Relaxed point defects in Bi2Se3O10 (C2/c)

Each is one defect in a periodic cell, named by the atoms that it adds and removes. Nearby atoms may have rearranged, and its site needn't be the most stable one. Unless it was free, the lattice is the bulk crystal's, which may come from another functional.

One interstitial O atom (Bi12O61Se18, charge +2, atomic moments summing to 1.7 μB), loosely relaxed in r2SCAN:
91
Lattice="-4.8414 3.7838 -7.4423 3.1583 -7.5676 -7.4482 -7.9997 -11.3514 0.0059" pbc="T T T"
O -6.854 -9.722 -13.934
Se -2.473 -4.583 -13.07
O -4.477 -8.487 -13.006
O -8.32 -12.2 -12.798
O -1.356 -3.47 -12.525
Bi -6.048 -10.664 -11.997
O -6.08 -6.042 -11.965
O -6.046 -13.33 -11.939
O -2.651 -5.568 -11.744
O -6.597 -15.824 -11.329
Se -9.21 -11.964 -11.344
O -6.551 -8.551 -11.2
O -0.006 -6.774 -10.986
Se -5.465 -14.546 -10.873
O -8.122 -10.655 -10.839
O -3.761 -9.873 -10.754
Se -5.547 -7.175 -10.804
O -3.933 -2.134 -10.679
O -8.669 -13.145 -10.255
Bi -0.894 -4.848 -10.125
Bi -8.925 -8.694 -9.916
O -5.502 -3.953 -9.685
O -5.478 -11.443 -9.642
O -6.173 -14.185 -9.369
O -6.373 -6.747 -9.381
Se -4.051 -10.633 -9.326
Se -4.164 -3.054 -9.318
O -10.188 -10.351 -9.152
O -1.872 -6.675 -9.168
O -2.834 -11.67 -8.866
O -2.854 -4.002 -8.943
O -10.79 -7.563 -8.809
Bi 0.418 -8.163 -8.518
Bi -7.429 -4.959 -8.5
Bi -7.368 -12.521 -8.444
O 0.452 -5.522 -8.321
O -7.658 -9.347 -8.168
Se -6.381 0.045 -8.133
O -4.235 -9.625 -8.024
O -4.329 -2.116 -7.956
O -4.427 -17.204 -7.786
O 0.266 -10.322 -7.764
Se -2.58 -14.515 -7.742
Se -2.738 -6.966 -7.711
O -0.173 -3.089 -7.557
Se -2.765 0.537 -7.622
O -8.224 -6.852 -7.519
O -9.712 -4.639 -7.356
O -1.641 -0.809 -7.356
Se -6.974 -15.696 -7.208
O -1.635 -8.268 -7.232
Se -7.046 -8.118 -7.144
O -5.148 2.259 -7.006
O -5.476 -13.115 -6.886
O -5.526 -5.505 -6.901
O -10.129 -9.648 -6.553
O -2.177 -5.773 -6.64
Bi -2.497 -2.675 -6.397
Bi -2.557 -10.234 -6.301
Bi -10.552 -6.463 -6.307
O 0.916 -7.651 -6.037
O -7.196 -3.74 -5.963
O -6.928 -11.192 -5.921
O 0.413 -4.854 -5.709
O -6.438 -1.076 -5.75
O -7.661 -8.49 -5.598
Se -5.811 -4.565 -5.57
Se -5.661 -12.181 -5.533
O -3.715 -8.544 -5.546
O -3.486 -0.936 -5.431
O -4.277 -11.325 -5.171
O -4.503 -3.599 -5.215
Bi -0.927 -6.472 -4.855
Bi -8.84 -10.166 -4.753
O -0.967 -2.059 -4.701
O -6.007 -5.442 -4.169
O -5.908 -13.05 -4.147
O -1.666 -4.477 -4.054
Se -4.369 -8.04 -4.038
Se -4.264 -0.519 -3.977
O -3.255 -6.683 -3.825
Se -0.42 -3.304 -3.733
O -7.053 -9.492 -3.067
O -3.757 -9.19 -2.957
Bi -4.06 -4.827 -2.793
O -3.713 -1.665 -2.837
O -8.609 -11.376 -2.209
O -1.14 -2.727 -2.161
Se -7.304 -10.465 -1.752
O -4.686 -6.6 -1.606
O -2.288 -5.093 -1.319

One interstitial O atom (Bi12O61Se18, charge +4), loosely relaxed in r2SCAN:
91
Lattice="-4.8414 3.7838 -7.4423 3.1583 -7.5676 -7.4482 -7.9997 -11.3514 0.0059" pbc="T T T"
O -4.993 -8.541 -13.22
Se -2.455 -4.496 -13.135
O -9.155 -14.851 -12.839
O -7.662 -12.627 -12.366
Bi -5.649 -10.335 -12.065
O -5.973 -5.926 -11.938
O -2.655 -5.38 -11.74
Se -8.925 -12.038 -11.403
O -6.485 -8.444 -11.057
O -0.02 -6.849 -11.097
O -8.027 -10.615 -10.885
Se -5.289 -7.123 -10.94
O -3.653 -2.194 -10.886
Se -5.385 -14.635 -10.732
O -3.793 -9.743 -10.671
Bi -0.906 -4.905 -10.161
Bi -8.788 -8.687 -10.057
O -8.872 -12.957 -9.994
O -5.323 -11.55 -9.675
O -5.406 -3.624 -9.676
O -6.437 -14.118 -9.52
O -5.671 -6.574 -9.375
Se -3.924 -2.92 -9.42
Se -3.979 -10.638 -9.274
O -1.867 -6.681 -9.232
O -10.254 -10.113 -9.068
O -2.774 -4.025 -8.963
O -2.636 -11.519 -8.892
O -10.801 -7.19 -8.603
Bi -7.069 -5.03 -8.636
O -4.617 -16.432 -8.52
Bi 0.701 -8.74 -8.532
Bi -7.251 -12.248 -8.399
O -7.505 -9.535 -8.351
O 0.333 -5.36 -8.261
O -3.984 -1.858 -8.148
O -4.261 -9.713 -7.936
O -7.982 -7.053 -7.914
Se -2.615 -7.033 -7.727
Se -2.438 -14.982 -7.616
O -0.093 -10.591 -7.587
Se -2.882 0.722 -7.61
O -8.187 -14.175 -7.466
O -1.559 -8.38 -7.367
O -3.869 -16.173 -7.322
Se -6.941 -8.312 -7.287
O -9.213 -4.693 -7.25
Se 0.846 -4.182 -7.164
Se -7.198 -0.692 -7.169
O -9.597 -11.756 -7.031
O -5.408 2.111 -7.018
O -5.454 -13.081 -6.938
O -5.601 -5.661 -6.784
O -2.017 -5.851 -6.673
O -2.548 -13.835 -6.463
O -10.403 -9.415 -6.447
Bi -2.435 -2.506 -6.372
Bi -2.382 -10.239 -6.334
O 1.017 -7.422 -6.081
Bi -10.01 -6.991 -6.134
O -6.903 -11.188 -6.014
O -7.927 -8.53 -5.888
O -6.774 -3.453 -5.892
O 0.221 -4.637 -5.662
Se -5.618 -12.171 -5.557
O -3.458 -8.461 -5.486
Se -5.63 -4.585 -5.528
O -3.844 -1.029 -5.508
O -4.113 -3.918 -5.295
O -4.256 -11.311 -5.172
Bi -8.927 -10.368 -4.963
Bi -0.819 -6.465 -4.783
O -8.578 -5.945 -4.555
O -1.202 -1.985 -4.518
O -5.925 -13.031 -4.183
O -5.858 -5.324 -4.055
O -9.68 -8.231 -4.009
Se -4.231 -8.124 -4.002
Se -4.342 -0.574 -3.947
O -1.636 -4.54 -3.808
O -3.218 -6.758 -3.552
O -6.815 -9.745 -3.494
Se -0.544 -3.178 -3.471
O -3.624 -9.307 -2.931
O -3.753 -1.802 -2.917
Bi -3.859 -4.727 -2.822
O -8.554 -11.219 -2.182
Se -7.192 -10.337 -2.02
O -1.219 -2.81 -1.959
O -5.672 -6.957 -1.719
O -3.034 -5.565 -0.851

One interstitial O atom (Bi12O61Se18, charge -2), loosely relaxed in r2SCAN:
91
Lattice="-4.8414 3.7838 -7.4423 3.1583 -7.5676 -7.4482 -7.9997 -11.3514 0.0059" pbc="T T T"
O -2.238 -5.35 -14.343
O -9.98 -14.007 -13.666
O -4.398 -8.509 -13.112
Se -2.364 -4.217 -13.087
O -8.227 -12.079 -12.824
O -8.626 -15.648 -12.516
Bi -5.692 -10.146 -12.347
O -6.065 -13.663 -12.01
O -6.075 -5.776 -11.977
O -2.787 -4.82 -11.544
Se -9.111 -11.803 -11.378
O -6.525 -8.281 -11.365
O -0.034 -6.833 -11.069
Se -5.354 -14.698 -10.882
O -8.038 -10.5 -10.914
Se -5.442 -6.965 -10.934
O -3.878 -9.581 -10.619
O -3.829 -2.074 -10.637
O -8.569 -13.052 -10.354
Bi -0.834 -4.897 -10.239
Bi -8.92 -8.679 -9.948
O -5.307 -11.575 -9.731
O -5.331 -3.961 -9.625
O -6.112 -14.281 -9.399
O -6.151 -6.642 -9.419
Se -4.076 -10.557 -9.299
O -2.096 -6.581 -9.29
Se -4.039 -2.99 -9.27
O -10.107 -10.414 -9.229
O -2.685 -11.364 -8.899
O -10.881 -7.737 -8.76
O -2.673 -3.831 -8.844
Bi -7.224 -12.59 -8.534
Bi -7.322 -4.951 -8.491
O -7.548 -9.337 -8.3
Bi 0.778 -8.587 -8.331
O -7.477 -1.645 -8.278
O 0.427 -5.599 -8.221
O -4.412 -9.722 -7.905
O -4.307 -2.081 -7.91
Se -2.749 -6.998 -7.78
Se -2.606 -14.486 -7.683
Se -2.725 0.476 -7.702
O -8.137 -6.866 -7.617
O -8.034 -14.415 -7.528
O -0.067 -10.541 -7.513
O -1.695 -8.372 -7.445
O -1.598 -0.857 -7.42
Se -6.938 -15.795 -7.177
Se -7.004 -8.145 -7.19
O -9.463 -4.345 -7.204
Se -6.913 -0.467 -7.178
O -5.303 -13.117 -6.94
O -5.468 -5.602 -6.864
O -10.035 -9.724 -6.672
O -2.104 -5.89 -6.651
O -2.075 -13.209 -6.632
Bi -2.476 -10.192 -6.353
Bi -10.754 -6.441 -6.272
Bi -2.331 -2.706 -6.341
O -6.967 -11.356 -6.094
O 0.747 -7.725 -6.074
O -6.896 -3.621 -5.994
O -7.691 -8.595 -5.704
O 0.322 -4.758 -5.657
Se -5.619 -12.195 -5.601
Se -5.643 -4.609 -5.551
O -3.664 -8.507 -5.468
O -3.505 -0.996 -5.49
O -4.338 -11.234 -5.192
O -4.258 -3.769 -5.206
Bi -0.756 -6.51 -4.88
Bi -8.836 -10.351 -4.835
O -1.07 -2.028 -4.547
O -5.88 -13.086 -4.232
O -5.94 -5.416 -4.141
Se -4.331 -8.053 -3.964
Se -4.264 -0.613 -3.992
O -1.673 -4.494 -3.815
O -6.713 -10.077 -3.562
O -9.454 -8.585 -3.623
O -3.204 -6.752 -3.628
Se -0.541 -3.217 -3.417
O -3.707 -1.757 -2.895
O -3.777 -9.228 -2.848
Bi -3.907 -4.841 -2.636
O -8.605 -11.2 -2.184
Se -7.131 -10.468 -2.006
O -1.188 -2.74 -1.92
O -5.094 -6.529 -1.753
O -7.151 -9.143 -1.038

One interstitial O atom (Bi12O61Se18, charge -4), relaxed in r2SCAN:
91
Lattice="-4.8414 3.7838 -7.4423 3.1583 -7.5676 -7.4482 -7.9997 -11.3514 0.0059" pbc="T T T"
O -10.006 -13.942 -13.454
O -4.436 -8.591 -13.068
Se -2.34 -4.215 -13.031
O -8.176 -12.027 -12.794
O -8.614 -15.647 -12.467
Bi -5.746 -10.256 -12.424
O -6.149 -13.692 -12.002
O -6.078 -5.722 -11.956
O -2.761 -4.944 -11.54
Se -9.114 -11.779 -11.369
O -6.646 -8.185 -11.294
O -8.081 -10.467 -10.881
Se -5.534 -6.928 -10.844
O -3.685 -2.134 -10.658
O -3.883 -9.61 -10.638
O -8.577 -13.023 -10.335
Bi -0.83 -4.957 -10.211
Bi -8.861 -8.581 -9.983
O -5.313 -11.579 -9.685
O -5.361 -3.866 -9.706
O -6.016 -14.276 -9.418
Se -4.063 -10.56 -9.299
O -2.064 -6.664 -9.301
O -6.192 -6.532 -9.335
Se -4.003 -3.02 -9.288
O -10.106 -10.324 -9.227
O -2.673 -11.36 -8.896
O -2.709 -3.962 -8.855
O -10.858 -7.631 -8.766
Bi -7.217 -12.63 -8.527
O -7.527 -9.186 -8.294
Bi 0.807 -8.653 -8.289
O 0.506 -5.696 -8.219
Bi -7.345 -4.726 -8.236
O -7.467 -1.729 -8.224
Se -2.727 -14.481 -7.867
O -4.396 -9.703 -7.917
O -4.239 -2.095 -7.935
Se -2.709 -7.055 -7.772
Se -2.661 0.494 -7.708
O -7.992 -14.508 -7.634
O -1.67 -8.442 -7.459
O -8.141 -6.742 -7.485
O -9.731 -4.486 -7.475
O -9.498 -12.106 -7.385
O -0.024 -10.57 -7.439
Se -7.001 -8.014 -7.156
Se 1.079 -4.51 -7.177
Se -6.924 -0.573 -7.146
O -5.347 -13.205 -6.882
O -5.433 -4.995 -6.944
O -5.306 2.315 -6.918
O -2.075 -13.326 -6.737
O -10.05 -9.643 -6.667
O -2 -5.966 -6.683
Bi -2.432 -10.225 -6.317
Bi -10.771 -6.398 -6.283
Bi -2.331 -2.846 -6.243
O -6.941 -11.335 -6.128
O -7.517 -4.002 -6.053
O 0.773 -7.78 -6.027
O -7.668 -8.576 -5.691
O 0.259 -4.769 -5.681
Se -5.642 -12.219 -5.587
O -3.662 -8.542 -5.551
Se -5.641 -3.942 -5.589
O -3.504 -1.082 -5.483
O -4.33 -11.299 -5.195
O -3.74 -4.051 -5.103
Bi -8.838 -10.344 -4.896
Bi -0.765 -6.561 -4.805
O -1.076 -2.17 -4.485
O -5.948 -13.05 -4.196
O -5.879 -4.946 -4.205
Se -4.326 -8.084 -4.02
Se -4.252 -0.659 -3.992
O -3.198 -6.764 -3.717
O -3.191 0.705 -3.663
O -6.755 -10.028 -3.567
O -9.433 -8.615 -3.619
O -1.485 -4.639 -3.616
Se -8.502 -7.144 -3.477
Se -0.455 -3.279 -3.321
O -3.809 -9.238 -2.928
Bi -3.966 -4.786 -2.937
O -3.707 -1.792 -2.881
O -8.584 -11.342 -2.274
Se -7.193 -10.477 -2.033
O -5.205 -6.516 -1.914
O -1.131 -2.776 -1.847
O -7.408 -9.194 -1.041

One interstitial O atom (Bi12O61Se18, charge +3, atomic moments summing to 0.9 μB), loosely relaxed in r2SCAN:
91
Lattice="-4.8414 3.7838 -7.4423 3.1583 -7.5676 -7.4482 -7.9997 -11.3514 0.0059" pbc="T T T"
O -4.998 -8.545 -13.222
Se -2.453 -4.508 -13.131
O -9.161 -14.851 -12.838
O -7.689 -12.609 -12.393
Bi -5.657 -10.335 -12.054
O -5.959 -5.933 -11.942
O -2.658 -5.394 -11.743
Se -8.947 -12.034 -11.408
O -6.479 -8.442 -11.053
O -0.006 -6.862 -11.071
O -8.036 -10.613 -10.893
Se -5.276 -7.123 -10.938
O -3.649 -2.183 -10.879
Se -5.356 -14.646 -10.746
O -3.789 -9.744 -10.672
Bi -8.788 -8.692 -10.06
Bi -0.906 -4.941 -10.103
O -8.862 -12.964 -10.009
O -5.32 -11.548 -9.695
O -5.408 -3.624 -9.672
O -6.385 -14.122 -9.52
O -5.67 -6.568 -9.377
Se -3.932 -2.909 -9.418
Se -3.98 -10.639 -9.275
O -1.937 -6.681 -9.238
O -10.26 -10.118 -9.075
O -2.64 -11.521 -8.89
O -2.781 -4.008 -8.947
O -10.796 -7.203 -8.608
Bi -7.066 -5.029 -8.643
O -4.61 -16.444 -8.527
Bi 0.688 -8.732 -8.542
Bi -7.259 -12.293 -8.412
O -7.514 -9.531 -8.354
O 0.348 -5.362 -8.251
O -3.998 -1.847 -8.146
O -4.276 -9.716 -7.94
O -7.984 -7.047 -7.913
Se -2.666 -7.045 -7.724
Se -2.445 -14.994 -7.606
O -0.093 -10.585 -7.583
Se -2.881 0.702 -7.617
O -8.15 -14.182 -7.47
O -1.569 -8.375 -7.369
O -3.87 -16.194 -7.32
Se -6.952 -8.312 -7.286
Se -7.093 -15.54 -7.156
O -9.218 -4.697 -7.236
Se -7.197 -0.687 -7.165
O -9.59 -11.773 -7.052
O -5.398 2.108 -7.019
O -5.428 -13.055 -6.941
O -5.605 -5.667 -6.767
O -2.064 -5.861 -6.669
O -2.552 -13.835 -6.464
O -10.407 -9.437 -6.452
Bi -2.421 -2.523 -6.376
Bi -2.371 -10.221 -6.326
O 1.023 -7.43 -6.086
Bi -10.023 -6.984 -6.11
O -6.902 -11.174 -6.013
O -7.934 -8.534 -5.889
O -6.795 -3.468 -5.884
O 0.239 -4.631 -5.662
Se -5.615 -12.149 -5.563
O -3.445 -8.454 -5.468
Se -5.646 -4.594 -5.511
O -3.792 -1.017 -5.502
O -4.142 -3.901 -5.276
O -4.257 -11.29 -5.162
Bi -8.948 -10.38 -4.96
Bi -0.812 -6.424 -4.836
O -8.584 -5.952 -4.572
O -1.173 -1.971 -4.532
O -5.921 -13.02 -4.192
O -9.674 -8.235 -4.011
Se -4.237 -8.107 -3.996
O -5.869 -5.331 -4.038
Se -4.338 -0.577 -3.951
O -1.648 -4.517 -3.823
O -6.808 -9.749 -3.497
O -3.225 -6.745 -3.542
Se -0.539 -3.168 -3.479
O -3.642 -9.288 -2.913
O -3.742 -1.808 -2.916
Bi -3.847 -4.703 -2.832
O -8.545 -11.229 -2.192
Se -7.183 -10.347 -2.026
O -1.212 -2.793 -1.966
O -5.689 -6.974 -1.707
O -3.022 -5.554 -0.855

One interstitial O atom (Bi12O61Se18, charge +1, atomic moments summing to 0.9 μB), loosely relaxed in r2SCAN:
91
Lattice="-4.8414 3.7838 -7.4423 3.1583 -7.5676 -7.4482 -7.9997 -11.3514 0.0059" pbc="T T T"
O -6.909 -9.758 -13.961
O -4.83 -8.542 -13.068
Se -2.498 -4.581 -13.075
O -8.43 -12.25 -12.863
O -1.327 -3.529 -12.537
O -6.056 -13.363 -11.961
Bi -5.881 -10.446 -12.031
O -6.045 -5.953 -11.933
O -2.702 -5.572 -11.76
Se -9.208 -11.926 -11.375
O -6.568 -8.452 -11.124
O -0.046 -6.832 -10.978
Se -5.472 -14.565 -10.897
O -8.091 -10.632 -10.91
Se -5.459 -7.114 -10.828
O -3.781 -9.821 -10.721
O -3.88 -2.078 -10.676
O -8.655 -13.115 -10.288
Bi -0.91 -4.913 -10.087
Bi -8.898 -8.708 -9.964
O -5.489 -3.854 -9.682
O -5.428 -11.466 -9.626
O -6.174 -14.192 -9.39
Se -4.033 -10.624 -9.295
O -6.094 -6.631 -9.331
Se -4.134 -2.985 -9.313
O -10.156 -10.365 -9.16
O -2.042 -6.64 -9.217
O -2.774 -11.618 -8.865
O -2.837 -3.939 -8.922
O -10.768 -7.572 -8.848
Bi 0.592 -8.401 -8.592
Bi -7.357 -12.528 -8.49
Bi -7.361 -4.967 -8.503
O 0.415 -5.555 -8.318
O -7.621 -9.377 -8.205
O -4.216 -9.631 -7.987
O -4.313 -2.052 -7.949
O -4.424 -17.222 -7.842
Se -6.456 -0.132 -7.8
Se -2.607 -14.583 -7.746
Se -2.732 -7.011 -7.7
O 0.223 -10.406 -7.569
O -8.167 -6.881 -7.619
O -0.179 -3.086 -7.595
Se -2.768 0.548 -7.639
O -9.699 -4.676 -7.366
O -1.574 -8.299 -7.31
O -1.639 -0.777 -7.313
Se -6.994 -15.704 -7.238
Se -7.024 -8.149 -7.178
O -5.213 2.241 -7.023
O -5.49 -13.12 -6.89
O -5.52 -5.543 -6.859
O -10.154 -9.63 -6.562
O -2.147 -5.802 -6.65
Bi -2.491 -2.647 -6.363
Bi -2.417 -10.224 -6.32
Bi -10.554 -6.462 -6.286
O 0.934 -7.59 -6.051
O -6.719 -1.049 -5.954
O -6.87 -11.126 -5.93
O -7.172 -3.763 -5.936
O 0.407 -4.794 -5.713
Se -5.629 -12.153 -5.553
O -7.711 -8.468 -5.646
O -3.612 -8.55 -5.533
Se -5.791 -4.591 -5.535
O -3.617 -0.947 -5.452
O -4.216 -11.343 -5.217
O -4.476 -3.638 -5.192
Bi -0.877 -6.406 -4.857
Bi -8.834 -10.172 -4.789
O -1.071 -1.99 -4.662
O -5.902 -12.996 -4.156
O -5.982 -5.455 -4.128
Se -4.289 -8.082 -4.03
O -1.69 -4.453 -3.991
Se -4.356 -0.535 -3.975
O -9.749 -8.3 -3.867
O -3.213 -6.71 -3.775
Se -0.543 -3.181 -3.583
O -7.011 -9.49 -3.114
O -3.691 -9.237 -2.938
O -3.806 -1.702 -2.847
Bi -4.017 -4.859 -2.746
O -8.558 -11.388 -2.29
O -1.326 -2.692 -2.112
Se -7.266 -10.468 -1.803
O -4.754 -6.641 -1.632
O -2.37 -5.186 -1.133

One interstitial O atom (Bi12O61Se18, charge -1, atomic moments summing to 0.9 μB), loosely relaxed in r2SCAN:
91
Lattice="-4.8414 3.7838 -7.4423 3.1583 -7.5676 -7.4482 -7.9997 -11.3514 0.0059" pbc="T T T"
O -2.195 -5.118 -14.444
O -4.428 -8.513 -13.122
Se -2.495 -4.241 -13.038
O -2.257 -2.55 -13.015
O -8.124 -12.208 -12.896
O -8.72 -15.386 -12.595
Bi -5.673 -10.176 -12.311
O -5.878 -13.581 -12.021
O -6.088 -5.801 -11.961
O -2.748 -5.075 -11.594
Se -9.033 -11.916 -11.47
O -6.514 -8.316 -11.349
O -0.046 -6.766 -11.115
O -7.994 -10.58 -10.989
Se -5.427 -6.991 -10.943
O -3.859 -9.55 -10.613
O -3.875 -2.031 -10.624
O -8.498 -13.116 -10.385
Bi -0.843 -4.875 -10.177
Bi -8.876 -8.743 -10.041
O -5.319 -11.521 -9.76
O -5.297 -3.985 -9.675
O -6.02 -14.236 -9.412
O -6.111 -6.665 -9.412
Se -4.076 -10.528 -9.297
O -2.062 -6.559 -9.267
Se -4.044 -2.975 -9.277
O -10.024 -10.457 -9.231
O -2.699 -11.358 -8.9
O -10.81 -7.811 -8.864
O -2.652 -3.788 -8.886
Bi -7.205 -12.554 -8.574
Bi -7.239 -4.938 -8.55
Bi 0.718 -8.594 -8.404
O -7.539 -9.316 -8.301
O -7.513 -1.653 -8.276
O 0.448 -5.567 -8.246
O -4.418 -9.709 -7.897
O -4.342 -2.117 -7.892
Se -2.772 -6.992 -7.782
Se -2.653 -14.568 -7.684
Se -2.701 0.509 -7.713
O -8.036 -14.39 -7.584
O -8.066 -6.82 -7.569
O -0.079 -10.53 -7.51
O -1.723 -8.365 -7.448
O -1.595 -0.821 -7.369
O -9.471 -4.466 -7.319
Se -6.974 -15.745 -7.173
Se -6.96 -8.152 -7.195
Se -6.939 -0.473 -7.182
O -5.303 -13.09 -6.973
O -5.367 -5.522 -6.935
O -10.056 -9.674 -6.655
O -2.087 -13.334 -6.627
O -2.156 -5.881 -6.642
Bi -10.333 -6.437 -6.368
Bi -2.479 -10.182 -6.348
Bi -2.382 -2.661 -6.32
O -6.965 -11.344 -6.062
O 0.662 -7.768 -6.038
O -6.92 -3.678 -5.99
O -7.663 -8.584 -5.707
O 0.235 -4.719 -5.687
Se -5.615 -12.199 -5.612
Se -5.614 -4.607 -5.577
O -3.65 -8.496 -5.462
O -3.556 -0.952 -5.507
O -4.337 -11.241 -5.178
O -4.288 -3.702 -5.164
Bi -0.848 -6.454 -4.85
Bi -8.829 -10.318 -4.828
O -1.117 -2.01 -4.534
O -5.864 -13.117 -4.256
O -5.876 -5.502 -4.211
Se -4.292 -0.547 -4.007
Se -4.323 -8.097 -3.942
O -1.716 -4.482 -3.818
O -9.51 -8.488 -3.719
O -3.195 -6.799 -3.555
O -6.79 -9.897 -3.419
Se -8.443 -7.135 -3.434
Se -0.584 -3.202 -3.414
O -3.749 -9.285 -2.858
O -3.72 -1.688 -2.909
Bi -3.965 -4.885 -2.625
O -8.597 -11.309 -2.245
Se -7.154 -10.554 -1.94
O -1.255 -2.748 -1.917
O -5.2 -6.548 -1.758
O -7.257 -9.441 -0.727

One interstitial O atom (Bi12O61Se18, charge -3, atomic moments summing to 0.8 μB), loosely relaxed in r2SCAN:
91
Lattice="-4.8414 3.7838 -7.4423 3.1583 -7.5676 -7.4482 -7.9997 -11.3514 0.0059" pbc="T T T"
O -9.994 -13.93 -13.455
O -4.392 -8.587 -13.108
Se -2.345 -4.198 -13.035
O -8.163 -12.033 -12.804
O -8.612 -15.652 -12.476
Bi -5.734 -10.206 -12.385
O -6.106 -13.68 -12.004
O -6.075 -5.743 -11.973
O -2.767 -4.888 -11.528
Se -9.107 -11.79 -11.382
O -6.575 -8.232 -11.352
O -0.024 -6.857 -11.079
O -8.076 -10.475 -10.888
Se -5.487 -6.946 -10.9
O -3.859 -9.641 -10.674
O -3.758 -2.088 -10.61
O -8.572 -13.035 -10.35
Bi -0.824 -4.935 -10.216
Bi -8.897 -8.626 -9.96
O -5.315 -11.573 -9.695
O -5.359 -3.913 -9.68
O -6.041 -14.275 -9.409
O -6.184 -6.593 -9.392
Se -4.061 -10.562 -9.314
O -2.071 -6.624 -9.277
Se -4.028 -3.021 -9.265
O -10.117 -10.36 -9.222
O -2.679 -11.373 -8.9
O -10.848 -7.653 -8.767
O -2.698 -3.913 -8.843
Bi -7.216 -12.62 -8.535
Bi -7.332 -4.847 -8.381
O -7.533 -9.244 -8.297
Bi 0.81 -8.609 -8.296
O -7.501 -1.664 -8.285
O 0.492 -5.663 -8.213
O -4.379 -9.68 -7.946
O -4.298 -2.141 -7.882
Se -2.685 -14.493 -7.792
Se -2.723 -7.013 -7.753
Se -2.705 0.492 -7.701
O -8.004 -14.476 -7.599
O -0.039 -10.542 -7.454
O -8.132 -6.79 -7.539
O -9.568 -12.158 -7.395
O -1.672 -8.39 -7.425
O -9.631 -4.451 -7.387
Se -6.915 -15.832 -7.17
Se -6.995 -8.067 -7.171
Se -6.922 -0.526 -7.183
O -5.332 -13.172 -6.899
O -5.436 -5.275 -6.937
O -5.321 2.332 -6.923
O -2.067 -13.285 -6.706
O -10.047 -9.682 -6.666
O -2.036 -5.91 -6.657
Bi -2.447 -10.199 -6.335
Bi -10.756 -6.416 -6.26
Bi -2.337 -2.764 -6.294
O -6.952 -11.335 -6.118
O -7.376 -3.917 -6.082
O 0.774 -7.735 -6.035
O -7.677 -8.578 -5.697
O 0.296 -4.752 -5.666
Se -5.635 -12.204 -5.592
Se -5.638 -4.256 -5.596
O -3.675 -8.529 -5.513
O -3.545 -1.059 -5.475
O -4.331 -11.27 -5.198
O -3.885 -3.974 -5.121
Bi -8.827 -10.343 -4.868
Bi -0.753 -6.519 -4.833
O -1.086 -2.083 -4.511
O -5.928 -13.048 -4.202
O -5.896 -5.187 -4.205
Se -4.338 -8.068 -3.995
Se -4.264 -0.637 -3.967
O -3.203 -6.76 -3.679
O -1.576 -4.558 -3.717
O -6.738 -10.033 -3.565
O -9.431 -8.604 -3.611
Se -8.494 -7.141 -3.459
Se -0.498 -3.233 -3.369
O -3.794 -9.226 -2.89
O -3.704 -1.775 -2.866
Bi -3.97 -4.829 -2.802
O -8.578 -11.313 -2.257
Se -7.168 -10.473 -2.024
O -5.174 -6.529 -1.854
O -1.159 -2.754 -1.88
O -7.342 -9.181 -1.035

Bi in place of one Se atom (Bi13O60Se17, charge +1), loosely relaxed in r2SCAN:
90
Lattice="-4.8414 3.7838 -7.4423 3.1583 -7.5676 -7.4482 -7.9997 -11.3514 0.0059" pbc="T T T"
O -8.573 -12.186 -13.17
O -4.536 -8.492 -13.086
Se -2.507 -4.573 -13.027
O -1.307 -3.5 -12.592
Bi -5.724 -10.188 -12.169
O -6.171 -13.346 -12.009
O -5.957 -5.752 -11.987
O -2.706 -5.47 -11.653
Bi -9.427 -11.829 -11.318
O -6.486 -8.23 -11.248
O -0.027 -6.726 -11.095
Se -5.522 -14.532 -10.976
O -7.865 -10.463 -10.977
Se -5.327 -6.925 -10.923
O -3.867 -9.586 -10.562
O -3.664 -1.955 -10.63
O -8.592 -13.293 -10.137
Bi -8.576 -8.641 -10.014
Bi -0.822 -4.865 -10.041
O -5.352 -3.721 -9.769
O -5.307 -11.569 -9.719
O -6.29 -14.257 -9.466
O -5.949 -6.509 -9.393
Se -4.057 -10.585 -9.252
O -9.852 -10.517 -9.288
Se -4.001 -2.903 -9.285
O -1.951 -6.607 -9.173
O -10.831 -7.822 -9.082
O -2.672 -11.425 -8.891
O -2.749 -3.904 -8.872
Bi -7.317 -12.496 -8.507
Bi 0.681 -8.683 -8.544
Bi -7.252 -4.911 -8.529
O -7.348 -9.296 -8.278
O 0.436 -5.468 -8.24
O -7.582 -1.69 -8.236
O -4.339 -17.288 -8.03
O -4.268 -2.008 -7.923
O -4.345 -9.765 -7.839
Se -2.669 0.512 -7.774
Se -2.705 -14.586 -7.681
Se -2.704 -7 -7.697
O -8.023 -6.83 -7.618
O -0.113 -10.536 -7.505
O -8.018 -14.34 -7.389
O -9.629 -4.583 -7.36
O -1.647 -8.354 -7.312
O -1.604 -0.809 -7.338
Se -6.889 -15.666 -7.172
Se -6.864 -8.08 -7.165
O -5.216 -13.044 -7.091
Se -7.011 -0.516 -7.142
O -5.354 -5.43 -6.934
O -5.302 2.132 -6.939
O -10.048 -9.632 -6.768
O -2.104 -13.425 -6.598
O -2.104 -5.84 -6.585
Bi -10.605 -6.392 -6.393
Bi -2.426 -10.211 -6.303
Bi -2.461 -2.637 -6.272
O 0.942 -7.566 -6.018
O -7.019 -3.708 -5.942
O -6.943 -11.552 -5.807
O -7.582 -8.556 -5.703
Se -5.541 -12.399 -5.614
O 0.585 -4.812 -5.625
Se -5.658 -4.564 -5.554
O -3.577 -0.889 -5.498
O -3.672 -8.577 -5.449
O -4.377 -3.598 -5.128
O -4.309 -11.465 -5.023
Bi -8.834 -10.209 -4.847
Bi -0.82 -6.409 -4.828
O -1.171 -1.997 -4.515
O -5.767 -13.592 -4.436
O -5.872 -5.507 -4.208
O -9.701 -8.323 -3.956
Se -4.293 -0.476 -3.996
Se -4.299 -8.144 -3.924
O -1.655 -4.501 -3.925
O -3.165 -6.836 -3.573
Se -0.601 -3.184 -3.439
O -7.025 -9.649 -3.292
O -3.684 -9.339 -2.861
O -3.722 -1.655 -2.904
Bi -4.012 -4.933 -2.615
O -0.632 -0.107 -2.388
Se -7.262 -10.615 -1.962
O -1.363 -2.86 -1.948
O -5.142 -6.625 -1.74
